Relaxed structures: Fm-3m LaS(100) on Pnma Ni3B(010)

5 cells of LaS(100) on 4 of Ni3B(010), with [011] along [001]; the film is strained by +4.3% and −0.9% in the plane and −0.5% along its normal. The learned potential PET-MAD placed the film on the substrate, for up to three pairs of terminations. DFT then relaxed up to 6 Å on each side of the interface, with the rest of the substrate held and the rest of the film rigid, and the same atoms of each slab alone.

The interface (32 B, 20 La, 96 Ni and 20 S atoms), relaxed in r2SCAN+rVV10:
168
Lattice="4.3277 0 0 0 20.5568 0 0 0 36" pbc="T T F"
Ni 0.685 1.649 6.559
Ni 1.47 4.216 6.559
Ni 0.685 6.788 6.559
Ni 1.47 9.356 6.559
Ni 0.685 11.928 6.559
Ni 1.47 14.495 6.559
Ni 0.685 17.067 6.559
Ni 1.47 19.634 6.559
Ni 2.764 2.423 7.643
Ni 3.721 4.995 7.644
Ni 2.764 7.562 7.643
Ni 3.721 10.135 7.644
Ni 2.764 12.701 7.643
Ni 3.721 15.274 7.644
Ni 2.764 17.841 7.643
Ni 3.721 20.413 7.644
B 1.883 0.611 7.716
B 0.273 3.183 7.718
B 1.883 5.75 7.716
B 0.273 8.322 7.718
B 1.883 10.89 7.716
B 0.273 13.461 7.718
B 1.883 16.029 7.716
B 0.273 18.601 7.718
Ni 0.659 1.638 8.945
Ni 1.5 4.205 8.946
Ni 0.659 6.777 8.945
Ni 1.5 9.344 8.946
Ni 0.659 11.916 8.945
Ni 1.5 14.483 8.946
Ni 0.659 17.055 8.945
Ni 1.5 19.623 8.946
Ni 2.828 0.93 9.711
Ni 3.66 3.501 9.711
Ni 2.828 6.069 9.711
Ni 3.66 8.64 9.711
Ni 2.828 11.208 9.711
Ni 3.66 13.779 9.711
Ni 2.828 16.348 9.711
Ni 3.66 18.919 9.711
B 4.064 1.967 10.94
B 2.424 4.537 10.941
B 4.064 7.106 10.94
B 2.424 9.676 10.941
B 4.064 12.245 10.94
B 2.424 14.815 10.941
B 4.064 17.385 10.94
B 2.424 19.954 10.941
Ni 0.562 0.144 10.954
Ni 1.6 2.713 10.954
Ni 0.562 5.284 10.954
Ni 1.6 7.853 10.954
Ni 0.562 10.423 10.954
Ni 1.6 12.992 10.954
Ni 0.562 15.562 10.954
Ni 1.6 18.131 10.954
Ni 2.833 0.927 12.168
Ni 3.658 3.496 12.168
Ni 2.833 6.066 12.168
Ni 3.658 8.635 12.168
Ni 2.833 11.205 12.168
Ni 3.658 13.775 12.168
Ni 2.833 16.344 12.168
Ni 3.658 18.914 12.168
Ni 0.669 1.643 12.975
Ni 1.495 4.213 12.975
Ni 0.669 6.782 12.975
Ni 1.495 9.352 12.975
Ni 0.669 11.921 12.975
Ni 1.495 14.491 12.975
Ni 0.669 17.061 12.975
Ni 1.495 19.63 12.975
B 1.894 0.602 14.209
Ni 2.735 2.417 14.224
B 0.274 3.167 14.217
Ni 3.771 5.005 14.214
B 1.906 5.753 14.194
Ni 2.739 7.575 14.217
B 0.275 8.312 14.213
Ni 3.767 10.13 14.213
B 1.9 10.88 14.202
Ni 2.723 12.717 14.191
B 0.256 13.456 14.185
Ni 3.755 15.275 14.204
B 1.894 16.022 14.204
Ni 2.721 17.854 14.21
B 0.26 18.602 14.196
Ni 3.757 20.427 14.216
Ni 0.672 1.627 15.45
Ni 1.522 4.231 15.419
Ni 0.675 6.792 15.436
Ni 1.505 9.354 15.441
Ni 0.66 11.939 15.413
Ni 1.487 14.483 15.419
Ni 0.643 17.071 15.411
Ni 1.495 19.641 15.437
Ni 3.696 3.487 16.248
Ni 2.82 11.224 16.209
Ni 3.64 13.792 16.249
Ni 2.797 16.327 16.243
Ni 2.847 0.907 16.314
Ni 2.843 6.114 16.267
Ni 3.665 8.627 16.301
Ni 3.658 18.948 16.252
B 2.379 4.507 17.325
B 4.107 17.333 17.311
B 2.411 9.701 17.427
B 4.113 12.232 17.357
Ni 0.618 0.12 17.54
B 4.076 1.971 17.499
Ni 1.595 2.674 17.471
Ni 0.62 5.309 17.478
Ni 1.556 7.85 17.523
Ni 0.579 10.409 17.471
Ni 1.546 13.012 17.479
B 2.434 14.813 17.492
Ni 0.584 15.516 17.457
Ni 1.551 18.115 17.466
B 2.436 19.923 17.527
B 4.044 7.121 17.555
Ni 2.88 11.259 18.598
Ni 3.619 18.733 18.639
Ni 3.574 3.547 18.659
Ni 2.873 5.936 18.665
Ni 3.567 8.698 18.747
Ni 3.613 13.698 18.677
Ni 2.929 16.345 18.673
Ni 2.914 0.896 18.755
La 1.151 2.699 20.397
La 0.976 6.854 20.398
La 0.953 10.868 20.382
La 1.113 15.047 20.368
La 1.244 19.293 20.386
S 3.227 4.776 20.594
S 3.351 17.248 20.638
S 3.207 12.918 20.678
S 3.319 0.726 20.869
S 3.168 8.854 20.863
S 1.091 15.074 23.444
S 1.099 2.751 23.472
S 1.071 6.83 23.471
S 1.067 10.959 23.471
La 3.272 17.129 23.548
S 1.113 19.182 23.47
La 3.271 0.69 23.623
La 3.246 4.791 23.551
La 3.229 8.889 23.619
La 3.24 13.02 23.558
S 3.248 0.681 26.451
La 1.089 2.737 26.456
S 3.248 4.792 26.451
La 1.089 6.849 26.456
S 3.248 8.903 26.451
La 1.089 10.96 26.456
S 3.248 13.015 26.451
La 1.089 15.072 26.456
S 3.248 17.126 26.451
La 1.089 19.183 26.456
La 3.247 0.681 29.236
La 3.247 4.792 29.236
La 3.247 8.903 29.236
La 3.247 13.015 29.236
La 3.247 17.126 29.236
S 1.083 2.736 29.479
S 1.083 6.848 29.479
S 1.083 10.959 29.479
S 1.083 15.07 29.479
S 1.083 19.182 29.479

The strained slab of Fm-3m LaS(100) alone (20 La and 20 S atoms), relaxed in r2SCAN+rVV10:
40
Lattice="4.3277 0 0 0 20.5568 0 0 0 22.4" pbc="T T F"
S 3.254 0.677 6.724
S 3.254 4.789 6.725
S 3.254 8.9 6.725
S 3.254 13.011 6.724
S 3.254 17.123 6.725
La 1.09 2.733 6.968
La 1.09 6.844 6.968
La 1.09 10.956 6.968
La 1.09 15.066 6.968
La 1.09 19.179 6.968
La 3.256 0.677 9.739
La 3.256 4.788 9.739
La 3.256 8.899 9.74
La 3.256 13.011 9.739
La 3.256 17.122 9.74
S 1.092 2.732 9.754
S 1.092 6.844 9.754
S 1.092 10.955 9.754
S 1.092 15.066 9.754
S 1.092 19.178 9.754
S 3.255 0.675 12.648
S 3.255 4.786 12.648
S 3.255 8.897 12.648
S 3.255 13.009 12.648
S 3.255 17.12 12.648
La 1.096 2.731 12.654
La 1.096 6.843 12.654
La 1.096 10.954 12.654
La 1.096 15.065 12.654
La 1.096 19.177 12.654
La 3.253 0.674 15.434
La 3.253 4.786 15.434
La 3.253 8.897 15.434
La 3.253 13.008 15.434
La 3.253 17.12 15.434
S 1.089 2.73 15.676
S 1.089 6.841 15.676
S 1.089 10.953 15.676
S 1.089 15.064 15.676
S 1.089 19.175 15.676

The interface (32 B, 20 La, 96 Ni and 20 S atoms), relaxed in r2SCAN+rVV10:
168
Lattice="4.3277 0 0 0 20.5568 0 0 0 35.84" pbc="T T F"
Ni 2.721 2.408 6.604
Ni 3.766 4.976 6.601
Ni 2.721 7.547 6.604
Ni 3.766 10.116 6.601
Ni 2.721 12.686 6.604
Ni 3.766 15.255 6.601
Ni 2.721 17.825 6.604
Ni 3.766 20.394 6.601
B 1.995 0.619 6.75
B 0.165 3.189 6.748
B 1.995 5.758 6.75
B 0.165 8.328 6.748
B 1.995 10.897 6.75
B 0.165 13.467 6.748
B 1.995 16.037 6.75
B 0.165 18.607 6.748
Ni 0.641 1.612 7.698
Ni 1.517 4.181 7.698
Ni 0.641 6.751 7.698
Ni 1.517 9.32 7.698
Ni 0.641 11.891 7.698
Ni 1.517 14.46 7.698
Ni 0.641 17.03 7.698
Ni 1.517 19.599 7.698
Ni 2.816 0.917 8.636
Ni 3.67 3.49 8.636
Ni 2.816 6.056 8.636
Ni 3.67 8.63 8.636
Ni 2.816 11.196 8.636
Ni 3.67 13.769 8.636
Ni 2.816 16.335 8.636
Ni 3.67 18.908 8.636
Ni 0.572 0.148 9.82
B 4.072 1.964 9.849
Ni 1.59 2.716 9.819
Ni 0.572 5.287 9.82
B 4.072 7.103 9.849
Ni 1.59 7.855 9.819
Ni 0.572 10.426 9.82
B 4.072 12.242 9.849
Ni 1.59 12.994 9.819
Ni 0.572 15.566 9.82
B 4.072 17.381 9.849
Ni 1.59 18.133 9.819
B 2.414 4.532 9.853
B 2.414 9.671 9.853
B 2.414 14.81 9.853
B 2.414 19.95 9.853
Ni 2.833 0.927 11.063
Ni 3.658 3.496 11.063
Ni 2.833 6.066 11.063
Ni 3.658 8.635 11.063
Ni 2.833 11.205 11.063
Ni 3.658 13.775 11.063
Ni 2.833 16.344 11.063
Ni 3.658 18.914 11.063
Ni 0.669 1.643 11.87
Ni 1.495 4.213 11.87
Ni 0.669 6.782 11.87
Ni 1.495 9.352 11.87
Ni 0.669 11.921 11.87
Ni 1.495 14.491 11.87
Ni 0.669 17.061 11.87
Ni 1.495 19.63 11.87
B 1.898 0.605 13.101
Ni 2.729 2.431 13.101
B 0.266 3.174 13.101
Ni 3.763 5.001 13.101
B 1.898 5.744 13.101
Ni 2.729 7.57 13.101
B 0.266 8.313 13.101
Ni 3.763 10.14 13.101
B 1.898 10.883 13.101
Ni 2.729 12.71 13.101
B 0.266 13.453 13.101
Ni 3.763 15.279 13.101
B 1.898 16.022 13.101
Ni 2.729 17.849 13.101
B 0.266 18.592 13.101
Ni 3.763 20.419 13.101
Ni 0.679 1.637 14.336
Ni 1.487 4.238 14.344
Ni 1.487 9.347 14.338
Ni 0.677 11.941 14.34
Ni 1.482 14.485 14.334
Ni 0.673 17.068 14.329
Ni 1.485 19.645 14.336
Ni 0.691 6.788 14.355
Ni 2.86 0.908 15.118
Ni 3.658 3.488 15.12
Ni 3.635 8.608 15.128
Ni 2.832 11.204 15.126
Ni 3.632 13.766 15.125
Ni 2.841 16.323 15.106
Ni 3.656 18.92 15.122
Ni 2.859 6.066 15.151
Ni 1.595 2.699 16.334
Ni 0.561 10.422 16.336
B 4.071 17.389 16.335
Ni 1.612 18.136 16.341
Ni 0.588 0.135 16.445
B 4.068 1.944 16.374
B 2.428 4.531 16.382
Ni 0.575 5.275 16.445
B 4.057 7.085 16.431
Ni 1.566 7.874 16.445
B 2.424 9.683 16.373
B 4.068 12.249 16.374
Ni 1.589 12.998 16.438
B 2.432 14.801 16.391
Ni 0.583 15.551 16.351
B 2.434 19.938 16.382
Ni 2.88 16.337 17.546
Ni 2.823 0.898 17.562
Ni 3.62 3.466 17.559
Ni 2.825 6.036 17.625
Ni 3.638 8.637 17.572
Ni 2.894 11.207 17.582
Ni 3.668 13.768 17.588
Ni 3.628 18.887 17.598
Ni 0.739 17.044 18.261
Ni 0.716 1.664 18.416
Ni 1.436 4.083 18.386
Ni 1.42 9.459 18.406
Ni 0.758 11.882 18.415
Ni 0.718 6.792 18.498
Ni 1.442 14.567 18.466
Ni 1.425 19.533 18.47
La 3.276 0.584 20.242
La 3.358 4.773 20.244
La 3.195 12.929 20.241
La 3.192 17.052 20.222
La 3.3 8.759 20.259
S 1.147 2.712 20.355
S 1.103 10.808 20.353
S 1.14 6.763 20.627
S 1.056 14.976 20.573
S 1.087 19.105 20.572
S 3.27 0.618 23.284
La 1.114 2.663 23.327
S 3.277 4.707 23.289
S 3.272 8.83 23.297
La 1.103 10.873 23.325
S 3.262 12.921 23.283
S 3.263 17.047 23.29
La 1.11 6.768 23.404
La 1.096 14.979 23.38
La 1.102 19.115 23.38
La 3.27 0.601 26.259
S 1.102 2.656 26.253
La 3.27 4.713 26.259
S 1.102 6.767 26.253
La 3.27 8.824 26.259
S 1.102 10.879 26.253
La 3.27 12.935 26.259
S 1.102 14.99 26.253
La 3.27 17.047 26.259
S 1.102 19.101 26.253
La 1.101 2.656 29.039
La 1.101 6.767 29.039
La 1.101 10.879 29.039
La 1.101 14.99 29.039
La 1.101 19.101 29.039
S 3.264 0.6 29.281
S 3.264 4.711 29.281
S 3.264 8.823 29.281
S 3.264 12.934 29.281
S 3.264 17.046 29.281

The interface (32 B, 20 La, 96 Ni and 20 S atoms), relaxed in r2SCAN+rVV10:
168
Lattice="4.3277 0 0 0 20.5568 0 0 0 36" pbc="T T F"
Ni 2.884 0.912 6.548
Ni 3.607 3.484 6.548
Ni 2.884 6.051 6.548
Ni 3.607 8.623 6.548
Ni 2.884 11.191 6.548
Ni 3.607 13.762 6.548
Ni 2.884 16.33 6.548
Ni 3.607 18.901 6.548
Ni 0.711 1.646 7.127
Ni 1.454 4.216 7.129
Ni 0.711 6.785 7.127
Ni 1.454 9.355 7.129
Ni 0.711 11.924 7.127
Ni 1.454 14.494 7.129
Ni 0.711 17.063 7.127
Ni 1.454 19.634 7.129
B 1.888 0.588 8.381
Ni 2.706 2.427 8.435
B 0.274 3.156 8.38
Ni 3.786 4.996 8.434
B 1.888 5.727 8.381
Ni 2.706 7.566 8.435
B 0.274 8.296 8.38
Ni 3.786 10.135 8.434
B 1.888 10.867 8.381
Ni 2.706 12.705 8.435
B 0.274 13.435 8.38
Ni 3.786 15.275 8.434
B 1.888 16.006 8.381
Ni 2.706 17.844 8.435
B 0.274 18.574 8.38
Ni 3.786 20.414 8.434
Ni 0.661 1.637 9.633
Ni 1.501 4.207 9.633
Ni 0.661 6.777 9.633
Ni 1.501 9.346 9.633
Ni 0.661 11.916 9.633
Ni 1.501 14.485 9.633
Ni 0.661 17.055 9.633
Ni 1.501 19.625 9.633
Ni 2.826 0.929 10.434
Ni 3.664 3.499 10.435
Ni 2.826 6.068 10.434
Ni 3.664 8.638 10.435
Ni 2.826 11.207 10.434
Ni 3.664 13.777 10.435
Ni 2.826 16.346 10.434
Ni 3.664 18.917 10.435
Ni 0.565 0.138 11.657
B 4.061 1.965 11.657
Ni 1.599 2.708 11.657
B 2.43 4.535 11.657
Ni 0.565 5.278 11.657
B 4.061 7.104 11.657
Ni 1.599 7.847 11.657
B 2.43 9.674 11.657
Ni 0.565 10.417 11.657
B 4.061 12.243 11.657
Ni 1.599 12.986 11.657
B 2.43 14.813 11.657
Ni 0.565 15.556 11.657
B 4.061 17.383 11.657
Ni 1.599 18.126 11.657
B 2.43 19.952 11.657
Ni 2.833 0.927 12.889
Ni 3.658 3.496 12.889
Ni 2.833 6.066 12.889
Ni 3.658 8.635 12.889
Ni 2.833 11.205 12.889
Ni 3.658 13.775 12.889
Ni 2.833 16.344 12.889
Ni 3.658 18.914 12.889
Ni 0.676 1.656 13.682
Ni 1.485 4.222 13.701
Ni 0.665 6.77 13.692
Ni 1.482 9.374 13.68
Ni 0.673 11.921 13.703
Ni 1.497 14.481 13.673
Ni 0.68 17.081 13.674
Ni 1.494 19.635 13.687
B 0.22 8.333 14.839
B 1.957 16.045 14.836
B 1.922 0.62 14.869
B 0.239 3.178 14.902
B 1.893 10.892 14.927
B 0.283 13.452 14.924
Ni 3.787 15.285 14.913
Ni 2.757 17.879 14.946
B 0.301 18.614 14.927
Ni 2.749 2.419 14.955
Ni 3.743 5.013 14.993
B 1.853 5.757 14.954
Ni 2.696 7.598 14.953
Ni 3.72 10.132 14.958
Ni 2.725 12.722 14.989
Ni 3.781 20.448 14.959
Ni 0.689 1.656 16.136
Ni 1.508 4.162 16.127
Ni 0.566 6.913 16.148
Ni 1.444 9.352 16.122
Ni 1.54 14.585 16.105
Ni 0.714 17.039 16.09
Ni 1.57 19.721 16.145
Ni 0.604 11.899 16.151
Ni 2.696 6.145 17.003
Ni 3.752 13.913 17.024
Ni 2.898 16.376 17.044
Ni 3.763 18.925 16.988
Ni 3.649 3.416 17.13
Ni 2.779 11.143 17.097
Ni 2.797 1.036 17.202
Ni 3.656 8.796 17.253
B 2.282 4.525 17.895
B 2.008 9.553 17.943
B 4.064 12.297 17.917
B 2.342 14.825 17.945
B 4.31 17.329 17.892
B 0.053 1.8 17.956
Ni 0.474 5.327 18.038
B 4.009 7.106 18.011
B 2.492 19.927 18.015
Ni 1.62 13.054 18.084
Ni 1.699 18.158 18.076
Ni 1.492 7.749 18.496
Ni 0.655 15.605 18.51
Ni 0.636 20.542 18.45
Ni 1.472 2.913 18.607
Ni 0.656 10.746 18.625
La 3.194 5.366 20.315
La 3.268 13.533 20.342
La 3.134 17.736 20.3
La 3.115 1.292 20.432
La 3.244 9.421 20.416
S 1.085 11.428 20.743
S 0.898 19.855 20.729
S 1.016 3.302 20.78
S 1.123 7.415 20.764
S 0.965 15.639 20.754
S 3.182 13.576 23.446
S 3.157 17.704 23.439
S 3.167 1.258 23.481
S 3.2 5.364 23.452
S 3.206 9.463 23.478
La 1.024 3.313 23.606
La 1.048 7.413 23.601
La 1.03 11.516 23.596
La 1.002 15.641 23.581
La 0.99 19.762 23.588
La 3.183 1.249 26.465
S 1.015 3.304 26.46
La 3.183 5.361 26.465
S 1.015 7.415 26.46
La 3.183 9.472 26.465
S 1.015 11.527 26.46
La 3.183 13.584 26.465
S 1.015 15.638 26.46
La 3.183 17.695 26.465
S 1.015 19.75 26.46
La 1.013 3.304 29.246
La 1.013 7.415 29.246
La 1.013 11.527 29.246
La 1.013 15.638 29.246
La 1.013 19.749 29.246
S 3.177 1.248 29.488
S 3.177 5.36 29.488
S 3.177 9.471 29.488
S 3.177 13.582 29.488
S 3.177 17.694 29.488
